Relaxed point defects in Sb2SnSeGa4 (I-4)

Each is one defect in a periodic cell, named by the atoms that it adds and removes. Nearby atoms may have rearranged, and its site needn't be the most stable one. Unless it was free, the lattice is the bulk crystal's, which may come from another functional.

One Ga vacancy (Ga23Sb12Se6Sn6, charge -2, atomic moments summing to 0.6 μB), loosely relaxed in r2SCAN:
47
Lattice="3.0525 -9.1575 -5.9952 3.0525 9.1575 -5.9952 9.1575 -3.0525 5.9952" pbc="T T T"
Sb 6.074 -2.975 -8.941
Ga 4.551 -4.627 -7.451
Ga 7.603 -1.377 -7.343
Ga 4.748 1.54 -7.246
Sn 6.079 -6.123 -5.975
Sb 9.171 -3.072 -6.01
Sb 3.116 -2.976 -5.978
Sn 12.189 -0.028 -6.008
Sn 6.11 6.048 -6.023
Sb 8.936 2.796 -5.947
Sn 6.591 0.352 -5.631
Ga 4.832 -1.398 -4.575
Ga 4.611 -7.667 -4.492
Ga 7.591 -4.575 -4.51
Ga 13.644 -4.591 -4.535
Ga 10.735 -1.586 -4.459
Ga 4.593 4.6 -4.444
Sb 8.986 -0.023 -3.239
Se 6.132 -9.163 -3.029
Sb 3.073 -6.08 -2.971
Sb 9.191 -6.127 -3.003
Se 6.146 -3.08 -2.991
Se 12.307 -3.053 -2.954
Sb 3.086 0.017 -3.021
Se 12.199 3.008 -3.035
Se 6.013 3.081 -3.04
Sb 9.125 6.056 -3.036
Ga 10.59 1.489 -1.624
Ga 10.681 -10.667 -1.484
Ga 7.595 -7.656 -1.459
Ga 10.732 -4.502 -1.499
Ga 1.546 -1.608 -1.511
Ga 7.668 -1.589 -1.524
Ga 4.601 1.664 -1.503
Ga 7.501 4.458 -1.536
Ga 4.701 -4.57 -1.435
Sb 6.104 -0.01 -0.069
Sn 9.142 3.034 -0.094
Sn 9.116 -3.111 -0.001
Sb 12.162 0.034 -0.011
Sb 12.218 6.067 -0.02
Ga 7.549 -4.719 1.363
Ga 4.511 -1.513 1.438
Ga 7.687 1.495 1.432
Ga 10.652 -7.614 1.458
Ga 10.613 -1.54 1.466
Se 9.153 -0.018 2.983

One interstitial Se atom (Ga24Sb12Se7Sn6, charge -2), loosely relaxed in r2SCAN:
49
Lattice="3.0525 -9.1575 -5.9952 3.0525 9.1575 -5.9952 9.1575 -3.0525 5.9952" pbc="T T T"
Sb 5.986 -3.182 -8.97
Se 8.566 -0.023 -8.696
Ga 7.314 -1.572 -7.379
Ga 4.608 1.541 -7.427
Ga 4.657 -4.805 -7.332
Sb 9.085 -3.065 -6.073
Sb 15.147 -3.07 -5.956
Sb 3.065 3.115 -5.984
Sb 3.14 -3.105 -5.933
Sn 5.946 -0.035 -5.863
Sn 6.198 -6.341 -5.823
Ga 10.828 -1.587 -4.716
Ga 7.595 1.523 -4.602
Ga 7.675 -4.648 -4.468
Ga 13.598 -4.637 -4.503
Ga 4.678 4.627 -4.503
Ga 4.511 -7.772 -4.375
Ga 4.519 -1.535 -4.356
Se 8.26 -8.584 -3.669
Sb 9.307 -0.022 -3.206
Se 6.114 -3.114 -3.079
Se 12.317 -2.971 -3.003
Sb 2.902 0.013 -2.968
Se 6.092 3.031 -3.048
Sb 3.088 -6.039 -2.939
Se 12.225 3.032 -2.947
Sb 9.39 -5.705 -2.766
Ga 7.863 -1.781 -1.822
Ga 10.687 -10.628 -1.529
Ga 7.849 -7.546 -1.467
Ga 4.631 1.435 -1.492
Ga 10.62 1.567 -1.464
Ga 7.579 4.503 -1.508
Ga 4.621 -4.459 -1.433
Ga 1.455 -1.548 -1.384
Ga 11.003 -4.305 -1.293
Sb 6.479 -0.128 -0.482
Sb 6.15 -6.1 -0.052
Sn 9.281 -9.102 0.001
Sn 9.212 -3.024 0.038
Sn 3.115 -2.929 0.058
Sn 9.001 2.97 0.061
Ga 5.021 -1.581 1.183
Ga 7.762 -4.67 1.482
Ga 10.574 -1.391 1.498
Ga 10.665 -7.602 1.581
Ga 7.444 1.48 1.625
Sb 6.2 -3.166 2.956
Se 9.165 0.029 3.048

One interstitial Se atom (Ga24Sb12Se7Sn6, charge -1, atomic moments summing to 0.6 μB), relaxed in r2SCAN:
49
Lattice="3.0525 -9.1575 -5.9952 3.0525 9.1575 -5.9952 9.1575 -3.0525 5.9952" pbc="T T T"
Sb 5.988 -3.185 -8.98
Se 8.55 0.076 -8.638
Ga 4.606 1.563 -7.453
Ga 4.632 -4.81 -7.362
Ga 7.334 -1.588 -7.39
Sb 9.082 -3.059 -6.058
Sb 15.143 -3.094 -5.964
Sb 3.058 3.107 -5.993
Sb 3.146 -3.111 -5.94
Sn 5.957 -0.012 -5.897
Sn 6.174 -6.321 -5.839
Ga 10.822 -1.581 -4.699
Ga 7.589 1.535 -4.6
Ga 13.591 -4.652 -4.501
Ga 7.654 -4.637 -4.466
Ga 4.661 4.608 -4.511
Ga 4.491 -7.755 -4.401
Ga 4.568 -1.553 -4.382
Se 8.134 -8.583 -3.666
Sb 9.316 0.018 -3.204
Sb 3.084 -6.016 -2.96
Se 6.164 -3.076 -3.039
Se 12.321 -2.963 -3.019
Se 6.093 3.037 -3.046
Sb 2.969 -0.006 -2.946
Se 12.221 3.043 -2.945
Sb 9.39 -5.754 -2.783
Ga 7.941 -1.728 -1.779
Ga 10.696 -10.646 -1.53
Ga 4.66 1.489 -1.485
Ga 7.563 4.517 -1.511
Ga 7.843 -7.545 -1.42
Ga 4.635 -4.456 -1.445
Ga 1.459 -1.555 -1.395
Ga 10.619 1.581 -1.447
Ga 11.036 -4.335 -1.348
Sb 6.433 -0.144 -0.43
Sn 9.292 -9.123 0
Sb 6.149 -6.08 -0.034
Sn 9.256 -3.069 0.026
Sn 3.095 -2.96 0.045
Sn 8.969 2.979 0.06
Ga 4.964 -1.608 1.216
Ga 7.764 -4.658 1.487
Ga 10.635 -1.444 1.506
Ga 10.651 -7.585 1.566
Ga 7.432 1.411 1.626
Sb 6.197 -3.163 2.965
Se 9.161 -0.02 3.023

One interstitial Sb atom (Ga24Sb13Se6Sn6, charge +1), loosely relaxed in r2SCAN:
49
Lattice="3.0525 -9.1575 -5.9952 3.0525 9.1575 -5.9952 9.1575 -3.0525 5.9952" pbc="T T T"
Sb 5.887 -2.909 -9.144
Se 9.159 -0.058 -8.999
Sb 6.107 3.003 -9.009
Ga 4.646 -4.671 -7.548
Ga 7.519 -1.436 -7.548
Ga 4.544 1.52 -7.437
Sn 6.174 -6.182 -6.054
Sb 3.131 -3.138 -6.018
Sn 6.055 0.02 -5.966
Sb 9.058 -2.872 -5.826
Ga 4.405 4.872 -4.822
Ga 7.779 1.449 -4.683
Ga 13.468 -4.405 -4.642
Ga 4.646 -7.67 -4.539
Ga 7.596 -4.635 -4.512
Ga 4.657 -1.606 -4.514
Ga 10.833 -1.521 -4.435
Sb 3.092 0.001 -3.066
Sb 9.215 -6.157 -3.024
Se 6.125 -3.127 -3.018
Se 12.181 -3.038 -2.968
Sb 9.188 -0.091 -3.013
Se 5.329 4.408 -2.6
Sb 6.826 2.328 -2.402
Ga 1.529 -1.521 -1.573
Ga 10.672 1.612 -1.597
Ga 10.781 -10.565 -1.499
Ga 7.658 -7.737 -1.541
Ga 4.603 -4.571 -1.526
Ga 10.754 -4.613 -1.46
Ga 7.639 -1.699 -1.463
Ga 7.535 4.968 -1.452
Ga 4.616 1.231 -1.253
Sn 3.09 -2.999 -0.157
Sb 6.19 -6.117 -0.102
Sb 12.123 0.06 -0.056
Sn 9.031 2.999 -0.129
Sn 9.174 -9.179 -0.029
Sn 9.248 -3.106 -0.006
Sb 6.11 -0.312 0.186
Ga 10.669 -7.661 1.449
Ga 7.768 -4.673 1.44
Ga 7.644 1.411 1.44
Ga 10.658 -1.489 1.458
Ga 4.468 -1.712 1.619
Se 9.206 0.009 2.948
Se 9.211 -6.146 2.951
Sb 6.263 -3.093 3.013
Sb 9.152 -3.061 5.944

One interstitial Sb atom (Ga24Sb13Se6Sn6, charge +3), relaxed in r2SCAN:
49
Lattice="3.0525 -9.1575 -5.9952 3.0525 9.1575 -5.9952 9.1575 -3.0525 5.9952" pbc="T T T"
Sb 6.084 -3.016 -8.945
Ga 4.51 -4.681 -7.452
Ga 7.72 -1.394 -7.514
Ga 4.583 1.509 -7.505
Sn 6.103 0.001 -6.057
Sb 3.06 -9.124 -5.956
Sn 6.122 -6.101 -6.018
Sb 9.118 -3.07 -6.029
Sb 3.063 -3.036 -6.006
Sn 12.206 0.02 -5.973
Sb 3.059 3.059 -5.959
Sb 3.046 6.125 -5.961
Ga 4.713 -1.595 -4.565
Ga 10.681 -1.531 -4.576
Ga 7.57 1.555 -4.588
Ga 4.699 -7.636 -4.485
Ga 7.564 -4.569 -4.512
Ga 13.479 -4.361 -4.354
Ga 4.829 4.425 -4.343
Sb 8.991 -0.122 -3.108
Sb 3.236 0.141 -3.145
Se 6.162 -9.1 -2.989
Sb 3.067 -6.103 -3.026
Sb 9.179 -6.073 -3.007
Se 6.087 -3.08 -2.989
Se 12.073 -2.919 -2.914
Se 6.257 2.976 -2.895
Ga 1.777 -1.365 -1.601
Ga 10.478 1.406 -1.609
Ga 10.648 -10.627 -1.472
Ga 7.664 -7.637 -1.467
Ga 4.61 -4.581 -1.504
Ga 7.661 4.591 -1.47
Ga 10.68 -4.525 -1.444
Ga 7.553 -1.648 -1.445
Ga 4.655 1.597 -1.433
Sb 6.145 -6.084 0.015
Sn 3.13 -3.053 0.035
Sn 9.163 -3.05 0.009
Sb 6.111 -0.018 0.019
Sn 9.103 3.061 0.071
Ga 10.657 -7.613 1.469
Ga 7.71 -4.573 1.503
Ga 10.576 -1.476 1.5
Ga 4.524 -1.448 1.549
Ga 7.674 1.449 1.556
Se 9.227 -6.081 2.997
Sb 6.114 -3.045 2.987
Se 9.142 -0.026 3.032

One interstitial Sb atom (Ga24Sb13Se6Sn6, charge -1), relaxed in r2SCAN:
49
Lattice="3.0525 -9.1575 -5.9952 3.0525 9.1575 -5.9952 9.1575 -3.0525 5.9952" pbc="T T T"
Sb 5.87 -2.842 -9.06
Ga 4.599 -4.676 -7.549
Ga 7.7 -1.596 -7.523
Ga 4.614 1.46 -7.449
Sn 6.222 -6.146 -6.118
Sn 6.151 -0.103 -6.083
Sb 3.085 -3.125 -6.016
Sb 9.265 -3.068 -5.951
Sn 12.193 -0.034 -6.006
Ga 4.201 4.911 -4.861
Ga 7.664 1.471 -4.769
Ga 4.698 -7.6 -4.561
Ga 7.615 -4.576 -4.569
Ga 4.646 -1.566 -4.554
Ga 10.727 -1.517 -4.453
Ga 13.601 -4.272 -4.446
Sb 9.211 -6.139 -3.075
Sb 3.071 0.01 -3.074
Sb 9.104 -0.01 -3.056
Se 6.127 -9.189 -3.013
Sb 3.053 -6.125 -3.031
Se 6.105 -3.101 -3.039
Se 12.135 -2.961 -2.938
Sb 9.189 5.98 -2.879
Se 5.172 4.525 -2.736
Sb 6.701 2.51 -2.605
Ga 1.524 -1.509 -1.574
Ga 10.66 1.569 -1.553
Ga 10.711 -10.632 -1.49
Ga 7.682 -7.707 -1.55
Ga 10.702 -4.603 -1.465
Ga 4.571 -4.538 -1.509
Ga 7.62 -1.648 -1.488
Ga 4.686 1.316 -1.381
Ga 7.89 4.433 -1.159
Sb 6.174 -6.107 -0.116
Sn 3.015 -3.01 -0.118
Sb 12.138 -0.037 -0.106
Sn 9.176 -3.105 -0.01
Sb 0.029 0.043 -0.024
Sb 6.101 -0.251 0.159
Sn 9.426 2.978 0.245
Ga 10.623 -1.512 1.444
Ga 7.714 1.429 1.43
Ga 10.614 -7.638 1.453
Ga 7.68 -4.622 1.482
Ga 4.476 -1.721 1.621
Se 9.16 -6.122 2.962
Se 9.162 -0.055 2.983

One interstitial Sb atom (Ga24Sb13Se6Sn6, charge -3), loosely relaxed in r2SCAN:
49
Lattice="3.0525 -9.1575 -5.9952 3.0525 9.1575 -5.9952 9.1575 -3.0525 5.9952" pbc="T T T"
Ga 5.421 -1.106 -9.242
Sb 6.105 2.958 -9.057
Sb 7.123 -3.697 -8.499
Ga 3.984 -4.969 -7.564
Ga 7.797 -1.309 -7.649
Ga 4.371 1.589 -7.419
Sn 6.072 -5.962 -6.29
Sn 6.059 -0.004 -6.173
Sn 12.248 -0.142 -5.993
Sb 9.17 -2.826 -5.906
Sb 3.121 8.857 -5.876
Ga 4.703 -7.618 -4.734
Ga 7.472 -4.416 -4.651
Ga 4.616 -1.604 -4.69
Ga 7.671 1.366 -4.667
Ga 4.941 4.378 -4.68
Ga 10.699 -1.419 -4.314
Sb 9.119 -6.006 -3.253
Se 6.152 2.713 -3.264
Sb 3.002 -0.109 -3.174
Se 6.274 -9.095 -3.138
Se 6.033 -3.042 -3.086
Se 12.028 -2.928 -2.89
Sb 9.127 0.107 -2.87
Sb 8.916 5.764 -2.791
Ga 4.476 1.498 -1.673
Ga 7.852 -7.74 -1.622
Ga 4.664 -4.632 -1.581
Ga 1.559 -1.684 -1.58
Ga 10.515 -4.491 -1.539
Ga 7.516 -1.528 -1.487
Ga 10.612 -11.046 -1.335
Ga 10.567 1.84 -1.318
Ga 7.114 4.144 -1.179
Sb 6.221 -6.235 -0.135
Sb 12.043 -6.13 -0.084
Sn 3.224 -3.078 -0.135
Sn 8.976 -3.08 -0.002
Sb 6.065 0.12 -0.048
Sn 9.633 3.969 0.025
Sb 12.063 0.13 0.104
Ga 7.618 2.21 0.729
Ga 10.617 -7.671 1.46
Ga 7.564 -4.651 1.532
Ga 4.666 -1.585 1.505
Ga 10.49 -1.559 1.485
Sb 10.683 2.419 2.223
Se 9.171 -6.177 2.922
Se 8.805 -0.502 3.05

One interstitial Sb atom (Ga24Sb13Se6Sn6, charge +2, atomic moments summing to 0.6 μB), relaxed in r2SCAN:
49
Lattice="3.0525 -9.1575 -5.9952 3.0525 9.1575 -5.9952 9.1575 -3.0525 5.9952" pbc="T T T"
Sb 6.095 0.004 -11.92
Sb 6.109 -3.036 -8.901
Ga 4.525 -4.683 -7.458
Ga 7.711 -1.401 -7.484
Ga 4.574 1.572 -7.48
Sn 6.103 0.034 -6.061
Sn 6.125 -6.105 -6.014
Sb 9.149 -3.057 -6.027
Sb 3.07 3.081 -5.882
Sn 6.154 6.05 -5.919
Ga 4.696 -1.565 -4.581
Ga 10.694 -1.508 -4.563
Ga 7.59 1.56 -4.586
Ga 4.682 -7.639 -4.493
Ga 7.574 -4.554 -4.53
Ga 13.542 -4.376 -4.208
Ga 4.821 4.432 -4.212
Sb 3.039 -6.068 -3.064
Sb 9.02 -0.088 -3.104
Sb 3.196 0.093 -3.097
Se 6.143 -9.122 -2.998
Sb 9.171 -6.071 -3.018
Se 6.094 -3.053 -3.014
Se 12.058 -2.847 -2.897
Se 6.328 2.931 -2.862
Ga 1.713 -1.453 -1.576
Ga 10.513 1.46 -1.614
Ga 10.664 -10.669 -1.477
Ga 7.654 -7.657 -1.496
Ga 4.582 -4.549 -1.531
Ga 10.68 -4.499 -1.471
Ga 7.563 -1.617 -1.469
Ga 4.661 1.59 -1.436
Ga 7.708 4.579 -1.443
Sb 6.116 -6.093 -0.05
Sb 12.227 -6.072 -0.056
Sn 9.153 -9.16 -0.028
Sn 9.156 -3.035 -0.017
Sb 6.109 -0.025 0.027
Sb 12.157 3.027 0.02
Sn 9.134 3.099 0.161
Ga 10.635 -7.59 1.382
Ga 7.692 -4.594 1.419
Ga 4.516 -1.477 1.536
Ga 10.58 -1.501 1.511
Ga 7.678 1.447 1.554
Se 9.201 -6.08 2.846
Sb 6.131 -3.07 2.965
Se 9.148 -0.038 3.035

One interstitial Sb atom (Ga24Sb13Se6Sn6, charge -2, atomic moments summing to 0.5 μB), relaxed in r2SCAN:
49
Lattice="3.0525 -9.1575 -5.9952 3.0525 9.1575 -5.9952 9.1575 -3.0525 5.9952" pbc="T T T"
Ga 5.414 -1.087 -9.277
Sb 7.091 -3.692 -8.501
Ga 7.787 -1.298 -7.687
Ga 3.998 -5.054 -7.519
Ga 4.415 1.585 -7.41
Sn 6.106 -5.982 -6.244
Sn 6.061 -0.017 -6.158
Sn 12.257 -0.1 -6.008
Sb 9.161 -2.81 -5.937
Sb 3.1 8.896 -5.845
Ga 4.707 -7.617 -4.707
Ga 4.611 -1.608 -4.671
Ga 7.683 1.375 -4.684
Ga 4.908 4.365 -4.68
Ga 7.483 -4.388 -4.631
Ga 10.722 -1.414 -4.364
Sb 13.67 -6.625 -3.644
Sb 9.154 -5.961 -3.259
Se 6.12 2.687 -3.275
Sb 2.97 -0.123 -3.158
Se 6.287 -9.076 -3.134
Sb 3.061 -6.169 -3.053
Se 6.033 -3.033 -3.071
Se 12.07 -2.888 -2.902
Sb 9.135 0.08 -2.908
Sb 8.921 5.754 -2.784
Ga 4.465 1.459 -1.653
Ga 7.862 -7.703 -1.635
Ga 4.66 -4.615 -1.561
Ga 10.578 -4.471 -1.544
Ga 1.535 -1.68 -1.534
Ga 7.534 -1.544 -1.495
Ga 10.597 1.758 -1.384
Ga 10.583 -11.037 -1.324
Ga 7.074 4.151 -1.216
Sb 6.226 -6.22 -0.137
Sb 12.073 -6.142 -0.093
Sn 3.207 -3.077 -0.105
Sn 8.994 -3.097 -0.011
Sb 6.084 0.094 -0.048
Sn 9.641 3.828 -0.035
Sb 12.067 0.09 0.081
Ga 7.522 2.267 0.651
Ga 10.628 -7.652 1.461
Ga 7.574 -4.654 1.536
Ga 4.661 -1.588 1.52
Ga 10.475 -1.569 1.493
Se 9.174 -6.176 2.937
Se 8.802 -0.508 3.054

One interstitial Sn atom (Ga24Sb12Se6Sn7, charge +2), relaxed in r2SCAN:
49
Lattice="3.0525 -9.1575 -5.9952 3.0525 9.1575 -5.9952 9.1575 -3.0525 5.9952" pbc="T T T"
Sb 6.151 -3.027 -9.068
Ga 4.461 -4.735 -7.619
Ga 7.802 -1.297 -7.613
Ga 4.54 1.487 -7.493
Sn 6.113 -6.113 -6.002
Sb 9.226 -3.065 -6.021
Sn 6.132 -3.019 -5.963
Sb 15.221 -3.026 -5.968
Sn 12.211 -0.011 -5.969
Sn 6.115 0.065 -5.992
Sb 3.057 3.038 -5.978
Ga 4.576 -7.594 -4.512
Ga 13.64 -4.524 -4.507
Ga 10.731 -1.51 -4.467
Ga 7.651 1.531 -4.484
Ga 4.696 4.519 -4.544
Ga 7.825 -4.804 -4.417
Ga 4.41 -1.29 -4.399
Se 6.213 -9.017 -3.077
Sb 3.063 -6.073 -2.957
Se 6.103 -3.039 -2.98
Se 12.213 -3.038 -2.985
Se 6.146 3.039 -3.016
Sb 9.332 -6.233 -2.85
Sb 9.18 0.008 -2.943
Sb 2.9 0.148 -2.847
Ga 10.651 -10.641 -1.467
Ga 10.744 -4.451 -1.454
Ga 7.607 -1.583 -1.472
Ga 4.66 1.639 -1.482
Ga 10.749 1.601 -1.461
Ga 7.669 4.491 -1.513
Ga 7.621 -7.673 -1.392
Ga 4.597 -4.477 -1.45
Ga 1.439 -1.589 -1.41
Sb 6.097 -6.081 0.004
Sb 12.187 -6.088 0.016
Sn 9.132 -3.065 -0.002
Sn 3.053 -3.011 0.007
Sb 6.104 0.007 -0.028
Sn 9.181 3.039 0.005
Ga 7.703 1.476 1.449
Ga 10.621 -7.635 1.525
Ga 7.687 -4.608 1.495
Ga 4.547 -1.483 1.464
Ga 10.586 -1.503 1.458
Se 9.082 -0.074 2.931
Se 9.169 -6.091 3.003
Sb 6.103 -3.041 2.977

One interstitial Sn atom (Ga24Sb12Se6Sn7, charge -2), relaxed in r2SCAN:
49
Lattice="3.0525 -9.1575 -5.9952 3.0525 9.1575 -5.9952 9.1575 -3.0525 5.9952" pbc="T T T"
Sb 6.15 -0.004 -11.942
Sb 6.089 -2.94 -8.949
Se 9.165 0.018 -8.943
Sb 6.037 3.097 -8.905
Ga 4.637 -4.702 -7.523
Ga 7.695 -1.456 -7.412
Ga 4.521 1.46 -7.422
Sn 6.054 -6.188 -5.954
Sb 9.228 -3.038 -5.987
Sn 6.163 0.054 -5.99
Sn 6.007 6.077 -6.029
Ga 7.619 1.752 -4.666
Ga 7.547 -4.544 -4.605
Ga 4.619 -1.517 -4.606
Ga 4.373 4.643 -4.567
Ga 10.671 -1.43 -4.5
Ga 4.557 -7.594 -4.398
Ga 13.672 -4.497 -4.424
Sn 6.516 3.791 -3.447
Sb 9.18 -6.072 -3.214
Sb 2.925 -0.033 -3.153
Se 6.043 -3.062 -3.094
Sb 9.036 0.097 -3.069
Se 12.173 -2.977 -3.02
Ga 7.804 -7.678 -1.612
Ga 10.715 -4.574 -1.57
Ga 7.574 -1.622 -1.56
Ga 10.653 1.59 -1.565
Se 6.346 1.969 -1.641
Ga 10.969 -10.47 -1.453
Ga 1.516 -1.552 -1.549
Ga 4.639 -4.501 -1.444
Ga 7.893 4.685 -1.401
Ga 4.222 1.037 -1.15
Sb 6.288 -6.115 -0.166
Sb 12.244 -6.148 -0.079
Sn 9.185 -3.061 -0.105
Sb 12.113 0.016 -0.074
Sn 9.221 -9.173 -0.024
Sn 9.293 3.074 0.036
Sb 5.892 -0.507 0.173
Ga 7.27 1.659 0.806
Ga 7.702 -4.54 1.444
Ga 10.537 -1.437 1.426
Ga 10.632 -7.582 1.469
Ga 4.385 -1.838 1.804
Se 9.154 -6.081 2.957
Se 9.233 0.071 2.956
Sb 6.37 -2.927 3.163

One interstitial Sn atom (Ga24Sb12Se6Sn7, charge -4), loosely relaxed in r2SCAN:
49
Lattice="3.0525 -9.1575 -5.9952 3.0525 9.1575 -5.9952 9.1575 -3.0525 5.9952" pbc="T T T"
Sb 6.598 -3.499 -8.88
Ga 4.408 -1.704 -8.587
Ga 4.61 -4.834 -7.605
Ga 7.792 -1.556 -7.511
Ga 4.429 1.719 -7.437
Sn 6.018 -0.065 -6.34
Sn 6.168 -6.195 -6.048
Sb 9.363 -3.063 -6.03
Sn 6.094 6.059 -6.017
Sb 9.093 2.999 -5.921
Sn 11.894 -5.223 -4.742
Ga 7.659 -4.559 -4.662
Ga 4.712 -1.627 -4.715
Ga 7.456 1.294 -4.658
Ga 4.77 4.174 -4.693
Ga 4.69 -7.707 -4.516
Ga 10.632 -1.353 -4.444
Sb 9.047 -6.29 -3.178
Sb 3.188 -0.077 -3.181
Se 6.092 2.75 -3.178
Sb 3.103 -6.085 -3.053
Se 6.137 -3.154 -3.114
Se 6.192 -9.233 -3.033
Sb 9.013 0.094 -2.94
Sb 9.216 6.013 -2.863
Se 11.92 -2.639 -2.801
Ga 10.52 -4.629 -1.665
Ga 9.869 2.536 -1.724
Ga 7.588 -1.665 -1.577
Ga 1.654 -1.485 -1.563
Ga 4.623 1.484 -1.604
Ga 10.724 -10.645 -1.469
Ga 7.578 -7.654 -1.468
Ga 4.627 -4.528 -1.5
Ga 7.817 4.157 -1.339
Sb 12.265 -6.135 -0.277
Sb 11.939 0.21 -0.153
Sn 9.108 -3.144 -0.063
Sn 9.16 -9.136 -0.008
Sb 6.138 -0.08 -0.049
Sb 0.047 -0.032 -0.024
Sn 11.532 3.325 0.465
Ga 10.742 -1.606 1.307
Ga 7.942 1.467 1.257
Ga 10.72 -7.548 1.376
Ga 7.721 -4.639 1.526
Ga 4.636 -1.655 1.492
Se 9.396 -6.036 2.877
Se 9.261 -0.175 2.884

One interstitial Sn atom (Ga24Sb12Se6Sn7, charge +1, atomic moments summing to 0.6 μB), relaxed in r2SCAN:
49
Lattice="3.0525 -9.1575 -5.9952 3.0525 9.1575 -5.9952 9.1575 -3.0525 5.9952" pbc="T T T"
Sb 6.169 -3.016 -9.025
Ga 4.424 -4.746 -7.721
Ga 7.825 -1.298 -7.636
Ga 4.546 1.501 -7.473
Sn 6.09 -6.082 -6.043
Sb 9.246 -3.054 -6.038
Sn 6.126 -3.047 -5.956
Sb 15.227 -3.017 -5.963
Sn 12.211 0.001 -5.967
Sn 6.142 0.059 -6.016
Sb 3.053 3.051 -5.954
Sb 9.16 3.06 -5.976
Sn 6.075 6.145 -5.951
Ga 4.584 -7.559 -4.516
Ga 13.674 -4.523 -4.482
Ga 10.726 -1.49 -4.465
Ga 7.65 1.517 -4.471
Ga 4.679 4.526 -4.491
Ga 7.816 -4.775 -4.435
Ga 4.443 -1.296 -4.418
Se 6.232 -8.976 -3.083
Se 12.224 -3.016 -2.99
Se 6.15 3.031 -2.996
Sb 9.121 6.083 -3.036
Sb 9.348 -6.208 -2.886
Sb 3.069 -6.051 -2.936
Se 6.09 -3.045 -2.923
Sb 9.166 -0.004 -2.914
Sb 2.909 0.138 -2.873
Ga 10.6 -10.69 -1.469
Ga 10.758 -4.457 -1.475
Ga 4.636 1.637 -1.489
Ga 10.754 1.604 -1.456
Ga 7.678 4.476 -1.5
Ga 7.648 -7.649 -1.414
Ga 4.6 -4.467 -1.396
Ga 1.447 -1.58 -1.409
Ga 7.594 -1.6 -1.438
Sb 12.215 -6.088 -0.017
Sn 9.151 -3.089 -0.01
Sb 6.083 0.014 -0.032
Sn 9.2 3.045 0.026
Ga 10.573 -1.511 1.449
Ga 7.703 1.454 1.435
Ga 10.65 -7.617 1.508
Ga 7.697 -4.612 1.495
Ga 4.529 -1.468 1.469
Se 8.983 -0.167 2.901
Se 9.179 -6.093 3.003

One interstitial Sn atom (Ga24Sb12Se6Sn7, charge -1, atomic moments summing to 0.6 μB), relaxed in r2SCAN:
49
Lattice="3.0525 -9.1575 -5.9952 3.0525 9.1575 -5.9952 9.1575 -3.0525 5.9952" pbc="T T T"
Sb 6.127 0.006 -11.944
Sb 6.112 -2.978 -8.95
Se 9.167 -0.001 -8.937
Sb 6.045 3.089 -8.91
Ga 4.632 -4.701 -7.52
Ga 7.678 -1.449 -7.42
Ga 4.505 1.487 -7.426
Sb 3.094 -3.094 -6.071
Sn 6.012 6.098 -6.066
Sb 9.206 -3.011 -5.961
Sn 6.124 0.047 -6
Sn 6.049 -6.173 -5.929
Ga 7.615 1.682 -4.662
Ga 7.555 -4.542 -4.579
Ga 4.625 -1.535 -4.591
Ga 4.386 4.66 -4.626
Ga 10.711 -1.447 -4.484
Ga 4.557 -7.613 -4.4
Ga 13.68 -4.503 -4.424
Sn 6.513 3.749 -3.457
Sb 9.182 -6.072 -3.182
Se 6.053 -3.066 -3.078
Sb 2.934 -0.052 -3.14
Sb 9.051 0.062 -3.057
Se 12.198 -2.996 -3.009
Ga 7.787 -7.683 -1.607
Ga 10.729 -4.569 -1.564
Ga 1.472 -1.54 -1.555
Ga 10.625 1.612 -1.581
Se 6.408 1.942 -1.615
Ga 10.942 -10.455 -1.467
Ga 4.639 -4.503 -1.46
Ga 7.579 -1.63 -1.539
Ga 7.848 4.769 -1.442
Ga 4.227 1.102 -1.186
Sb 6.253 -6.132 -0.15
Sn 9.191 -3.078 -0.089
Sb 12.081 0.022 -0.062
Sn 9.213 -9.16 -0.017
Sn 9.274 3.121 0.01
Sb 5.914 -0.458 0.175
Ga 7.316 1.668 0.87
Ga 7.712 -4.584 1.432
Ga 10.534 -1.452 1.447
Ga 10.654 -7.589 1.466
Ga 4.369 -1.811 1.764
Se 9.155 -6.104 2.957
Se 9.244 0.067 2.96
Sb 6.39 -2.923 3.102

One interstitial Sn atom (Ga24Sb12Se6Sn7, charge -3, atomic moments summing to 0.5 μB), loosely relaxed in r2SCAN:
49
Lattice="3.0525 -9.1575 -5.9952 3.0525 9.1575 -5.9952 9.1575 -3.0525 5.9952" pbc="T T T"
Sb 6.679 -3.648 -8.741
Ga 4.604 -1.805 -8.44
Ga 4.513 -4.894 -7.558
Ga 7.849 -1.538 -7.524
Ga 4.488 1.639 -7.468
Sn 6.068 -0.101 -6.304
Sn 6.174 -6.199 -6.054
Sb 9.366 -3.054 -6.006
Sb 9.157 2.99 -6.03
Sn 12.004 -4.883 -4.731
Ga 7.661 -4.56 -4.672
Ga 4.692 -1.633 -4.699
Ga 7.516 1.35 -4.694
Ga 4.802 4.176 -4.709
Ga 4.662 -7.694 -4.549
Ga 10.621 -1.309 -4.449
Sb 9.176 -6.234 -3.252
Sb 3.141 -0.095 -3.18
Se 6.149 2.76 -3.191
Se 6.187 -9.217 -3.081
Sb 3.065 -6.08 -3.081
Se 6.126 -3.146 -3.127
Sb 9.022 0.123 -2.939
Sb 9.14 5.993 -2.93
Se 11.905 -2.684 -2.841
Ga 7.66 -7.664 -1.577
Ga 10.497 -4.578 -1.593
Ga 1.58 -1.552 -1.631
Ga 7.566 -1.633 -1.597
Ga 4.602 1.469 -1.628
Ga 10.673 -10.675 -1.527
Ga 4.632 -4.545 -1.532
Ga 7.792 4.165 -1.333
Ga 9.743 2.22 -1.171
Sb 12.218 -6.132 -0.239
Sb 12.014 0.147 -0.179
Sn 3.034 -3.1 -0.077
Sb 0.042 -0.031 -0.084
Sb 6.124 -0.043 -0.071
Sn 9.164 -9.14 -0.044
Sn 9.064 -3.086 -0.043
Sn 11.621 3.36 0.631
Ga 8.001 1.602 1.039
Ga 10.729 -1.58 1.32
Ga 10.618 -7.524 1.418
Ga 4.599 -1.623 1.432
Ga 7.685 -4.636 1.494
Se 9.22 -0.136 2.848
Se 9.209 -6.075 2.937
